Relaxed structures: Ru on AlSb(001)

The contact is strained to fit the semiconductor's face, in one or more orientations, and the learned potential PET-MAD chose the terminations. DFT then relaxed each cell, with the semiconductor's middle held.

A periodic cell with two interfaces (Al39Ru114Sb35), relaxed in r2SCAN:
188
Lattice="4.3701 8.7402 0 -8.7402 4.3701 0 -3.2098 3.9754 38.2034" pbc="T T T"
Al -2.185 2.185 0.772
Al -6.555 6.555 0.772
Al -2.185 6.555 0.772
Al 2.185 6.555 0.772
Al -2.185 10.925 0.772
Sb -6.555 4.37 2.318
Sb -2.185 4.37 2.318
Sb -6.555 8.74 2.318
Sb -2.185 8.74 2.318
Sb 2.185 8.74 2.318
Al -4.37 4.37 3.863
Al 0 4.37 3.863
Al -4.37 8.74 3.863
Al 0 8.74 3.863
Al -4.37 13.11 3.863
Sb 0 2.185 5.408
Sb -4.37 6.555 5.408
Sb 0 6.555 5.408
Sb -4.37 10.925 5.408
Sb 0 10.925 5.408
Al 2.114 6.522 6.923
Al -2.139 2.196 6.979
Al -6.549 6.499 6.952
Al -2.201 6.534 7.023
Al -2.182 10.871 6.991
Sb -6.309 4.34 8.447
Sb 2.125 8.726 8.517
Sb -1.8 4.359 8.645
Sb -6.952 8.632 8.603
Sb -2.543 8.709 8.624
Al -4.856 10.679 8.97
Ru 0.056 4.212 10.664
Al -4.431 5.202 10.781
Al 0.65 6.791 10.845
Ru -5.438 12.251 10.847
Ru -2.631 3.303 10.888
Ru -7.171 4.308 10.905
Ru -1.915 6.022 10.874
Al -9.194 6.064 10.852
Ru -6.536 6.857 10.886
Ru -3.953 7.808 10.883
Ru -1.289 8.665 10.927
Ru 1.198 9.447 10.891
Ru -5.985 9.491 10.923
Ru -3.399 10.369 10.918
Al -0.823 11.246 10.863
Ru -1.456 4.51 12.89
Ru -2.051 1.892 13.036
Ru -4.071 3.662 13.047
Ru -6.098 5.394 13.003
Ru -3.456 6.283 13.001
Ru -0.853 7.125 13.015
Ru -8.12 7.17 12.986
Ru -5.514 8 12.967
Ru 1.78 8.033 13.019
Ru -2.888 8.905 12.977
Ru -7.586 9.771 13
Ru -4.935 10.683 12.977
Ru -2.317 11.533 13.026
Ru -4.36 13.29 13.045
Ru -0.262 9.773 13.065
Ru -2.506 3.394 15.122
Ru -4.554 5.15 15.112
Ru -9.21 6.019 15.096
Ru -1.922 5.993 15.123
Ru -6.589 6.879 15.128
Ru 0.686 6.873 15.092
Ru -3.972 7.762 15.108
Ru -8.652 8.629 15.106
Ru -1.354 8.624 15.129
Ru -5.999 9.505 15.085
Ru -3.4 10.373 15.102
Ru -0.778 11.252 15.121
Ru -5.426 12.115 15.13
Ru -2.805 13.004 15.143
Ru 1.282 9.503 15.154
Ru -1.44 4.534 17.214
Ru -6.105 5.409 17.241
Ru -0.86 7.147 17.246
Ru -8.143 7.16 17.248
Ru -5.517 8.031 17.232
Ru -2.9 8.907 17.241
Ru -0.284 9.771 17.246
Ru -4.945 10.649 17.249
Ru -2.322 11.525 17.245
Ru -6.971 12.393 17.239
Ru -4.058 3.659 17.255
Ru -3.482 6.283 17.262
Ru -7.554 9.772 17.269
Ru 2.347 10.654 17.262
Ru -4.36 13.269 17.268
Ru -2.516 3.39 19.378
Ru -4.565 5.137 19.367
Ru -9.218 6.01 19.364
Ru -1.932 6.009 19.395
Ru -6.589 6.887 19.389
Ru 0.681 6.884 19.359
Ru -3.979 7.759 19.39
Ru -8.641 8.636 19.382
Ru -1.359 8.632 19.375
Ru -6.005 9.507 19.378
Ru 1.268 9.51 19.382
Ru -3.393 10.388 19.383
Ru -0.777 11.25 19.377
Ru -5.432 12.128 19.41
Ru -2.805 13.002 19.397
Ru -4.07 3.652 21.502
Ru -1.442 4.537 21.486
Ru -6.112 5.416 21.537
Ru -3.475 6.277 21.536
Ru -0.868 7.147 21.513
Ru -8.132 7.153 21.486
Ru -5.526 8.019 21.519
Ru -2.892 8.922 21.518
Ru -7.551 9.781 21.53
Ru -0.287 9.778 21.522
Ru 2.343 10.645 21.522
Ru -4.938 10.658 21.533
Ru -2.325 11.509 21.532
Ru -6.973 12.398 21.482
Ru -4.362 13.262 21.536
Ru -2.517 3.366 23.601
Ru -4.551 5.115 23.634
Ru -1.911 5.977 23.629
Ru -3.96 7.776 23.641
Ru -8.62 8.613 23.587
Ru -5.993 9.524 23.618
Ru 1.267 9.485 23.61
Ru -8.03 11.253 23.603
Ru -4.843 14.782 23.6
Ru -6.62 6.876 23.673
Ru -1.37 8.618 23.652
Ru -3.414 10.374 23.692
Ru -0.765 11.258 23.66
Ru -5.433 12.115 23.717
Ru -2.8 12.989 23.654
Ru -4.05 3.636 25.708
Ru -1.38 4.45 25.73
Ru -6.061 5.396 25.737
Ru -3.481 6.271 25.652
Ru -0.849 7.144 25.728
Ru -8.154 7.172 25.736
Ru -5.548 7.998 25.736
Ru -2.864 8.895 25.718
Ru -0.343 9.743 25.711
Al -7.528 9.834 25.743
Ru -2.311 11.534 25.725
Ru -6.984 12.42 25.74
Ru -4.358 13.346 25.703
Al -6.462 14.969 25.788
Ru -4.906 10.704 25.935
Al -2.043 5.976 27.659
Al -4.765 6.487 27.718
Sb -5.34 12.51 27.991
Sb -1.201 12.597 28.031
Sb -0.939 8.538 28.059
Sb -9.726 7.846 28.227
Sb -5.402 9.099 28.179
Al -3.28 3.956 29.623
Al -3.199 8.3 29.592
Al -7.578 8.458 29.701
Al -7.524 12.722 29.653
Al -3.276 12.67 29.753
Sb -3.211 6.143 31.246
Sb -7.559 6.193 31.213
Sb -7.587 14.904 31.234
Sb -3.204 10.465 31.26
Sb -7.594 10.589 31.281
Al -5.395 6.161 32.796
Al -9.765 10.531 32.796
Al -5.395 10.531 32.796
Al -1.025 10.531 32.796
Al -5.395 14.901 32.796
Sb -9.765 8.346 34.341
Sb -5.395 8.346 34.341
Sb -1.025 8.346 34.341
Sb -5.395 12.716 34.341
Sb -1.025 12.716 34.341
Al -3.21 3.975 35.886
Al -7.58 8.346 35.886
Al -3.21 8.346 35.886
Al -7.58 12.716 35.886
Al -3.21 12.716 35.886
Sb -7.58 6.161 37.431
Sb -3.21 6.161 37.431
Sb -7.58 10.531 37.431
Sb -3.21 10.531 37.431
Sb -7.58 14.901 37.431

A periodic cell with two interfaces (Al49Ru112Sb46), relaxed in r2SCAN:
207
Lattice="8.7402 0 0 0 13.1104 0 -2.0419 -5.0265 36.447" pbc="T T T"
Al 2.185 2.185 0.772
Al 6.555 2.185 0.772
Al 2.185 6.555 0.772
Al 6.555 6.555 0.772
Al 2.185 10.925 0.772
Al 6.555 10.925 0.772
Sb 2.185 0 2.318
Sb 6.555 0 2.318
Sb 2.185 4.37 2.318
Sb 6.555 4.37 2.318
Sb 2.185 8.74 2.318
Sb 6.555 8.74 2.318
Al 0 0 3.863
Al 4.37 0 3.863
Al 0 4.37 3.863
Al 4.37 4.37 3.863
Al 0 8.74 3.863
Al 4.37 8.74 3.863
Sb 0 2.185 5.408
Sb 4.37 2.185 5.408
Sb 0 6.555 5.408
Sb 4.37 6.555 5.408
Sb 0 10.925 5.408
Sb 4.37 10.925 5.408
Al 6.556 6.556 6.849
Al 2.181 2.111 6.935
Al 6.558 2.204 6.974
Al 2.191 6.309 6.963
Al 2.208 10.929 7.05
Al 6.54 10.978 7.026
Sb 6.259 4.468 8.417
Sb 2.259 8.52 8.445
Sb 6.576 8.628 8.463
Sb 2.044 0.092 8.613
Sb 6.642 0.12 8.586
Sb 2.298 4.144 8.723
Sb 0.033 5.696 9.727
Sb 4.363 10.835 9.913
Sb 0.029 11.203 9.913
Al 4.349 0.587 10.017
Al 4.413 7.97 10.03
Al 0.049 8.363 9.992
Al 4.369 5.204 10.109
Ru 6.584 0.205 11.344
Ru 6.67 5.314 11.31
Ru 2.222 0.196 11.363
Sb 6.439 2.766 11.374
Ru 2.198 5.42 11.405
Ru 2.214 8.083 11.37
Ru 6.612 8.059 11.369
Ru 2.187 2.81 11.453
Ru 2.191 10.694 11.501
Ru 6.603 10.714 11.495
Al 0.116 1.431 12.247
Ru 4.422 6.708 12.195
Ru 0.042 6.777 12.223
Ru 4.407 9.381 12.237
Ru 0.039 -1.061 12.331
Ru 4.411 -1.081 12.263
Ru 4.275 1.517 12.308
Ru 4.303 4.099 12.334
Al 0.107 4.182 12.341
Ru 0.032 9.409 12.275
Ru 6.582 -1.087 13.745
Ru 2.241 6.739 13.678
Ru 6.593 6.716 13.658
Ru 2.237 9.372 13.744
Ru 6.587 9.37 13.732
Ru 2.238 -1.101 13.753
Ru 2.238 1.518 13.812
Ru 6.564 1.506 13.814
Ru 2.244 4.118 13.821
Ru 6.561 4.128 13.831
Ru 0.035 8.058 14.535
Ru 4.416 8.052 14.528
Ru 0.041 0.178 14.635
Ru 4.395 0.196 14.605
Ru 0.05 2.808 14.612
Ru 4.444 2.812 14.62
Ru 0.045 5.489 14.592
Ru 4.398 5.451 14.56
Ru 0.038 10.692 14.578
Ru 4.412 10.679 14.553
Ru 6.591 0.196 16.142
Ru 2.218 2.818 16.15
Ru 6.607 2.817 16.139
Ru 2.231 5.446 16.134
Ru 6.593 5.443 16.113
Ru 2.228 8.062 16.096
Ru 6.591 8.058 16.09
Ru 2.23 10.68 16.136
Ru 6.586 10.682 16.124
Ru 2.222 0.191 16.157
Ru 0.034 -1.113 16.942
Ru 4.409 -1.118 16.944
Ru 0.044 1.514 16.937
Ru 4.415 1.5 16.943
Ru 0.045 4.127 16.907
Ru 4.413 4.126 16.935
Ru 0.039 6.757 16.911
Ru 4.409 6.757 16.917
Ru 0.038 9.372 16.919
Ru 4.411 9.364 16.915
Ru 2.222 -1.123 18.477
Ru 6.6 -1.12 18.477
Ru 2.232 1.5 18.486
Ru 6.588 1.501 18.508
Ru 2.226 4.126 18.461
Ru 6.6 4.13 18.48
Ru 2.223 6.753 18.465
Ru 6.597 6.758 18.463
Ru 2.216 9.37 18.45
Ru 6.601 9.37 18.461
Ru 4.42 5.446 19.244
Ru 0.041 -2.434 19.274
Ru 4.41 -2.435 19.266
Ru 0.043 0.194 19.304
Ru 4.405 0.183 19.307
Ru 0.038 2.823 19.299
Ru 4.411 2.822 19.302
Ru 0.035 5.437 19.255
Ru 0.041 8.059 19.284
Ru 4.407 8.061 19.296
Ru 2.2 -2.435 20.815
Ru 6.603 -2.419 20.834
Ru 2.229 5.432 20.766
Ru 6.602 5.428 20.788
Ru 2.236 8.077 20.843
Ru 6.594 8.086 20.795
Ru 2.222 0.191 20.865
Ru 6.594 0.205 20.872
Ru 2.243 2.813 20.85
Ru 6.584 2.813 20.903
Ru 4.403 -1.125 21.599
Ru 0.052 1.504 21.586
Ru 4.382 1.506 21.648
Ru 0.049 4.137 21.569
Ru 4.421 4.14 21.602
Ru 4.37 6.747 21.572
Ru 0.102 6.752 21.569
Ru 4.402 9.369 21.595
Ru 0.024 -1.129 21.657
Ru 0.042 9.35 21.681
Ru 2.173 -1.179 23.129
Ru 2.221 4.22 23.106
Ru 2.244 6.65 23.147
Al 6.616 6.756 23.077
Ru 6.593 9.417 23.128
Ru 6.6 -1.153 23.169
Ru 6.561 1.497 23.186
Ru 2.223 1.563 23.172
Ru 6.614 4.189 23.169
Ru 2.218 9.403 23.169
Ru 0 0.173 23.923
Ru 4.407 0.158 23.936
Al -0.028 2.774 23.907
Ru 4.49 2.821 23.94
Ru 0.042 7.996 23.949
Ru 4.462 8.009 23.925
Al 4.389 -2.474 23.984
Ru -0.009 -2.41 23.989
Al 0.02 5.467 24.033
Al 4.441 5.452 24.07
Al 2.218 0.201 25.271
Al 2.364 2.982 25.269
Sb 2.228 8.033 25.472
Sb 6.668 8.309 25.52
Sb -0.008 -1.075 26.312
Sb 4.562 -1.005 26.372
Sb 4.708 3.982 26.411
Sb 0.173 4.123 26.486
Al 2.296 -0.746 27.909
Al 6.671 -0.66 27.972
Al 6.783 3.694 28.044
Al 2.462 3.796 27.997
Al 3.187 8.083 28.063
Al 5.813 8.132 28.105
Sb 2.325 1.51 29.435
Sb 2.322 -2.891 29.482
Sb 6.689 -2.849 29.506
Sb 6.709 1.503 29.51
Sb 6.695 5.949 29.477
Sb 2.343 5.966 29.508
Al 0.143 -2.841 31.039
Al 4.513 -2.841 31.039
Al 0.143 1.529 31.039
Al 4.513 1.529 31.039
Al 0.143 5.899 31.039
Al 4.513 5.899 31.039
Sb 0.143 -0.656 32.584
Sb 4.513 -0.656 32.584
Sb 0.143 3.714 32.584
Sb 4.513 3.714 32.584
Sb 0.143 8.084 32.584
Sb 4.513 8.084 32.584
Al 2.328 -0.656 34.129
Al 6.698 -0.656 34.129
Al 2.328 3.714 34.129
Al 6.698 3.714 34.129
Al 2.328 8.084 34.129
Al 6.698 8.084 34.129
Sb 2.328 -2.841 35.675
Sb 6.698 -2.841 35.675
Sb 2.328 1.529 35.675
Sb 6.698 1.529 35.675
Sb 2.328 5.899 35.675
Sb 6.698 5.899 35.675

A periodic cell with two interfaces (Al51Ru117Sb48), relaxed in r2SCAN:
216
Lattice="-8.7402 0 0 -4.3701 -13.1104 0 -2.6024 -6.0616 37.8184" pbc="T T T"
Al -10.925 -10.925 0.772
Al -6.555 -10.925 0.772
Al -10.925 -6.555 0.772
Al -6.555 -6.555 0.772
Al -6.555 -2.185 0.772
Al -2.185 -2.185 0.772
Sb -10.925 -13.11 2.318
Sb -6.555 -13.11 2.318
Sb -10.925 -8.74 2.318
Sb -6.555 -8.74 2.318
Sb -6.555 -4.37 2.318
Sb -2.185 -4.37 2.318
Al -13.11 -13.11 3.863
Al -8.74 -13.11 3.863
Al -8.74 -8.74 3.863
Al -4.37 -8.74 3.863
Al -8.74 -4.37 3.863
Al -4.37 -4.37 3.863
Sb -8.74 -10.925 5.408
Sb -4.37 -10.925 5.408
Sb -8.74 -6.555 5.408
Sb -4.37 -6.555 5.408
Sb -8.74 -2.185 5.408
Sb -4.37 -2.185 5.408
Al -6.565 -10.831 6.91
Al -2.175 -2.36 6.918
Al -10.897 -10.971 6.995
Al -10.891 -6.493 6.99
Al -6.583 -6.537 7.002
Al -6.591 -2.14 6.998
Sb -6.601 -13.144 8.174
Sb -10.486 -13.11 8.518
Sb -10.754 -8.684 8.514
Sb -6.322 -8.725 8.544
Sb -7.31 -4.373 8.511
Sb -10.307 -4.394 8.605
Al -12.954 -13.128 9.27
Al -8.489 -8.525 10.114
Sb -4.484 -6.329 10.416
Al -7.187 -13.02 10.722
Sb -9.322 -10.985 11.129
Al -11.32 -8.6 11.098
Sb -4.144 -2.168 11.133
Sb -8.754 -1.996 11.112
Sb -4.897 -11.295 11.19
Al -6.819 -4.661 11.187
Al -5.96 -8.642 11.329
Al -2.671 -4.481 11.273
Sb -8.887 -6.457 12.175
Ru -8.036 -9.077 12.621
Ru -6.315 -14.321 12.749
Ru -7.149 -11.666 12.724
Ru -11.868 -10.299 12.783
Ru -4.116 -7.693 12.759
Ru -4.901 -5.149 12.762
Ru -9.695 -3.755 12.836
Al -11.101 -12.915 13.034
Al -5.95 -2.548 13.087
Ru -12.597 -14.856 13.642
Ru -8.705 -13.667 13.584
Ru -5.614 -9.707 13.635
Ru -10.393 -8.316 13.605
Ru -6.529 -7.052 13.587
Ru -2.474 -5.8 13.599
Ru -7.366 -4.526 13.635
Ru -3.422 -3.148 13.615
Ru -4.766 -12.315 13.658
Ru -9.522 -11.023 13.709
Ru -6.72 -12.978 15.124
Ru -3.629 -9.039 15.116
Ru -4.508 -6.412 15.112
Ru -7.587 -10.338 15.166
Ru -8.449 -7.726 15.191
Ru -9.322 -5.108 15.221
Ru -5.394 -3.827 15.231
Ru -1.459 -2.497 15.154
Ru -10.643 -14.278 15.286
Ru -11.516 -11.654 15.252
Ru -8.214 -14.935 15.904
Ru -13.069 -13.638 15.943
Ru -9.096 -12.327 15.933
Ru -5.202 -11.007 15.924
Ru -9.982 -9.688 15.935
Ru -6.011 -8.376 15.877
Ru -10.846 -7.087 15.914
Ru -6.921 -5.788 15.93
Ru -2.994 -4.479 15.907
Ru -7.796 -3.139 15.927
Ru -10.198 -15.598 17.517
Ru -6.277 -14.288 17.511
Ru -11.079 -12.97 17.52
Ru -7.145 -11.663 17.505
Ru -11.955 -10.345 17.507
Ru -8.007 -9.022 17.474
Ru -4.071 -7.731 17.493
Ru -8.881 -6.426 17.512
Ru -4.955 -5.116 17.506
Ru -9.76 -3.807 17.481
Ru -12.613 -14.95 18.29
Ru -8.671 -13.627 18.296
Ru -4.747 -12.323 18.286
Ru -9.54 -10.996 18.286
Ru -5.612 -9.693 18.272
Ru -10.418 -8.386 18.289
Ru -6.473 -7.079 18.276
Ru -2.548 -5.769 18.292
Ru -7.365 -4.454 18.291
Ru -3.419 -3.149 18.28
Ru -8.45 -7.733 19.849
Ru -4.507 -6.422 19.847
Ru -5.834 -15.607 19.88
Ru -10.64 -14.297 19.874
Ru -6.701 -12.99 19.858
Ru -11.506 -11.664 19.851
Ru -7.573 -10.342 19.852
Ru -3.643 -9.035 19.861
Ru -9.334 -5.099 19.883
Ru -5.392 -3.798 19.862
Ru -8.236 -14.948 20.62
Ru -13.032 -13.632 20.634
Ru -9.109 -12.317 20.626
Ru -5.159 -11.016 20.615
Ru -9.976 -9.694 20.625
Ru -6.042 -8.368 20.639
Ru -10.848 -7.075 20.631
Ru -6.917 -5.773 20.617
Ru -2.997 -4.463 20.629
Ru -12.179 -16.263 20.665
Ru -10.202 -15.586 22.196
Ru -6.278 -14.265 22.181
Ru -11.069 -12.96 22.231
Ru -7.132 -11.648 22.189
Ru -11.928 -10.374 22.208
Ru -8.02 -9.019 22.21
Ru -4.052 -7.707 22.221
Ru -8.891 -6.42 22.215
Ru -4.959 -5.106 22.21
Ru -9.797 -3.823 22.239
Ru -5.597 -9.674 22.937
Ru -7.365 -4.458 22.941
Ru -12.62 -14.954 23.018
Ru -8.69 -13.629 22.989
Ru -4.732 -12.336 22.979
Ru -9.539 -11.003 23
Ru -10.399 -8.386 23.013
Ru -6.472 -7.066 22.953
Ru -7.818 -16.239 23.051
Ru -2.569 -5.763 23.107
Ru -6.705 -12.969 24.4
Ru -7.521 -10.36 24.421
Ru -3.633 -9.07 24.401
Ru -9.766 -16.975 24.46
Ru -10.666 -14.327 24.463
Ru -11.504 -11.666 24.514
Ru -8.439 -7.635 24.462
Ru -9.228 -5.167 24.545
Al -5.883 -15.587 24.629
Ru -4.642 -6.377 24.553
Ru -9.065 -12.303 25.336
Ru -5.152 -10.988 25.314
Ru -12.165 -16.307 25.392
Ru -8.315 -14.921 25.372
Ru -13.051 -13.656 25.44
Ru -9.871 -9.714 25.44
Ru -6.024 -8.498 25.405
Ru -10.939 -7.117 25.389
Ru -3.012 -4.496 25.375
Ru -7.132 -6.099 26.456
Al -10.141 -17.225 26.835
Al -10.847 -13.591 26.767
Al -6.871 -13.385 26.77
Al -12.107 -9.46 26.766
Al -8.148 -8.359 26.848
Ru -7.328 -10.721 26.925
Sb -4.484 -6.865 27.158
Sb -9.723 -5.574 27.163
Sb -13.211 -15.208 27.63
Sb -9.758 -11.158 27.69
Sb -4.94 -11.581 27.855
Sb -8.871 -15.277 28.007
Al -7.069 -6.001 28.87
Al -2.722 -6.002 29.206
Al -7.116 -10.319 29.3
Al -11.223 -14.755 29.416
Al -6.662 -14.746 29.411
Al -11.692 -10.378 29.4
Sb -11.339 -17.065 30.79
Sb -11.334 -8.159 30.836
Sb -6.988 -8.09 30.769
Sb -6.956 -16.987 30.869
Sb -11.361 -12.565 30.931
Sb -6.97 -12.528 30.904
Al -13.528 -16.987 32.411
Al -9.158 -16.987 32.411
Al -9.158 -12.617 32.411
Al -4.787 -12.617 32.411
Al -9.158 -8.247 32.411
Al -4.787 -8.247 32.411
Sb -13.528 -14.802 33.956
Sb -9.158 -14.802 33.956
Sb -9.158 -10.432 33.956
Sb -4.787 -10.432 33.956
Sb -9.158 -6.062 33.956
Sb -4.787 -6.062 33.956
Al -11.343 -14.802 35.501
Al -6.972 -14.802 35.501
Al -11.343 -10.432 35.501
Al -6.972 -10.432 35.501
Al -6.972 -6.062 35.501
Al -2.602 -6.062 35.501
Sb -11.343 -16.987 37.046
Sb -6.972 -16.987 37.046
Sb -11.343 -12.617 37.046
Sb -6.972 -12.617 37.046
Sb -11.343 -8.247 37.046
Sb -6.972 -8.247 37.046
